Crystal record: CaAgAuGeS4 (C2)

This crystal was modelled from CaAg2GeS4 (I222; itself a constructed crystal) by replacing 50% of the Ag by Au in an ordered pattern.

GPAW relaxed the cell in PBEsol, with GPAW's PBE PAW data sets, plane waves to 550 eV, Gaussian smearing of 0.02 eV. That geometry also served for the hybrid HSE06 (VASP). A copy was also relaxed with the machine-learned potential PET-OMAD-S+D3(BJ).

Computing times, on virtual CPUs of a shared Intel Xeon server
Method | k-points | One run
PBEsol (GPAW) | 5×5×5 | 4.3 min on 2 CPUs
r2SCAN (GPAW) | 5×5×5 | 4.5 min on 6 CPUs
MN12-SX (VASP) | 3×3×3 | not given
HSE06 (VASP) | 3×3×3 | not given
PET-OMAD-S+D3(BJ) | n/a | under 1 s on 1 CPU
One run is the wall time to compute the 8-atom cell from scratch, at fixed geometry with those k-points, plus any analysis of its bands, orbitals and charges, which differs between methods. Semilocal runs correct the energies, forces and stresses of HSE06 (VASP) for a coarse k-mesh, and a single run's time leaves them out.

The formation energy's elemental references include the S8 molecule. The HSE06 k-mesh is coarse, which can put its gap about 0.05 eV off.

The crystal is monoclinic (C2). Its primitive cell in fractional coordinates:
a, b, c = 5.936, 5.936, 6.591 Å; α, β, γ = 119.38°, 119.38°, 72.76°
S 0.8578 0.4823 0.4636
S 0.4739 0.8576 0.849
S 0.1424 0.5261 0.151
S 0.5177 0.1422 0.5364
Ca 0.0005 0.9995 0.5
Ge 0.4986 0.5014 0.5
Au 0.3005 0.6995 0
Ag 0.7087 0.2913 0

Ca has 4 S at 2.83 to 2.84 Å; Ge has 4 S at 2.22 to 2.27 Å.

At 0 K, PET-OMAD-S+D3(BJ) finds it unstable against strain.

Property | PBEsol | HSE06 | PET-OMAD-S+D3(BJ)
Band gap (eV) | 0.34 | 1.31 | n/a
Formation energy (eV/atom) | −0.676 | n/a | −0.751
Volume per atom (Å³) | 21.99 | n/a | 20.44
Harmonic-mean electron mass (m_e) | 0.296 | 0.307 | n/a
Harmonic-mean hole mass (m_e) | 0.44 | 0.40 | n/a

In PBEsol the gap is indirect; the valence edge is mainly S p and Ag d.